Relaxed structures: Ta(110) on Hf-ended SrHfO3(101) (orthorhombic perovskite structure)

The metal film is strained to fit the substrate, and the learned potential PET-MAD placed it. DFT then relaxed the substrate's upper half and the film's two nearest planes, with the rest of the film rigid.

The substrate's slab alone (12 Hf, 36 O and 12 Sr atoms), relaxed in r2SCAN+rVV10:
60
Lattice="0 -8.1393 0 8.1563 0 0 0 0 30.9855" pbc="T T F"
O 6.045 -7.808 5.519
O 6.045 -4.402 5.519
O 2.281 -3.724 5.5
O 2.281 -0.348 5.5
Sr 0.369 -2.035 5.574
Sr 4.061 -2.036 5.59
Sr 4.154 -6.105 5.717
Sr 7.92 -6.105 5.688
O 1.788 -6.105 7.154
O 0.062 -3.698 7.348
O 0.062 -0.373 7.348
O 5.749 -2.035 7.35
Hf 2.1 -8.119 7.498
Hf 2.1 -4.091 7.498
Hf 6.171 -4.058 7.513
Hf 6.171 -0.013 7.513
O 4.136 -7.763 7.739
O 4.136 -4.447 7.739
O 6.572 -6.105 7.79
O 2.399 -2.035 7.832
Sr 0.141 -2.035 9.475
Sr 4.247 -2.035 9.549
O 1.866 -7.838 9.585
O 1.866 -4.372 9.586
O 6.409 -3.755 9.592
O 6.409 -0.316 9.592
Sr 4.013 -6.105 9.701
Sr 8.139 -6.105 9.743
O 5.948 -6.104 11.267
O 4.13 -3.784 11.391
O 1.767 -2.034 11.365
O 4.131 -0.284 11.391
Hf 2.083 -4.062 11.611
Hf 6.18 -4.064 11.605
Hf 2.083 -0.007 11.611
Hf 6.18 -0.004 11.605
O 0.053 -7.83 11.862
O 2.427 -6.104 11.9
O 0.053 -4.377 11.862
O 6.386 -2.034 12.009
O 5.927 -7.823 13.66
O 5.925 -4.379 13.66
O 2.293 -3.724 13.673
Sr 4.247 -2.034 13.676
O 2.293 -0.345 13.673
Sr 0.014 -6.103 13.838
Sr 0.102 -2.034 13.752
Sr 4.054 -6.103 13.876
O 2.031 -6.103 15.449
O 0.045 -4.026 15.396
O 6.15 -2.033 15.4
O 0.045 -0.04 15.395
Hf 6.146 -8.102 15.587
Hf 6.145 -4.102 15.588
Hf 2.103 -4.004 15.608
Hf 2.103 -0.063 15.608
O 4.123 -8.089 15.78
O 4.123 -4.116 15.782
O 6.286 -6.102 15.916
O 2.033 -2.033 16.038

The strained film alone (36 Ta atoms), relaxed in r2SCAN+rVV10:
36
Lattice="0 -8.1393 0 8.1563 0 0 0 0 30.9855" pbc="T T F"
Ta 1.68 -6.932 18.192
Ta 4.399 -6.932 18.192
Ta 7.118 -6.932 18.192
Ta 0.774 -4.219 18.192
Ta 3.493 -4.219 18.192
Ta 6.212 -4.219 18.192
Ta 2.587 -1.506 18.192
Ta 5.305 -1.506 18.192
Ta 8.024 -1.506 18.192
Ta 2.587 -5.577 20.504
Ta 5.306 -5.577 20.504
Ta 8.024 -5.577 20.504
Ta 1.681 -2.864 20.504
Ta 4.399 -2.864 20.504
Ta 7.118 -2.864 20.504
Ta 0.774 -0.151 20.504
Ta 3.493 -0.151 20.504
Ta 6.212 -0.151 20.504
Ta 1.68 -6.936 22.855
Ta 4.399 -6.936 22.855
Ta 7.118 -6.936 22.855
Ta 0.774 -4.223 22.855
Ta 3.493 -4.223 22.855
Ta 6.212 -4.223 22.855
Ta 2.587 -1.51 22.855
Ta 5.305 -1.51 22.855
Ta 8.024 -1.51 22.855
Ta 2.587 -5.58 25.186
Ta 5.305 -5.58 25.186
Ta 8.024 -5.58 25.186
Ta 1.68 -2.867 25.186
Ta 4.399 -2.867 25.186
Ta 7.118 -2.867 25.186
Ta 0.774 -0.154 25.186
Ta 3.493 -0.154 25.186
Ta 6.212 -0.154 25.186
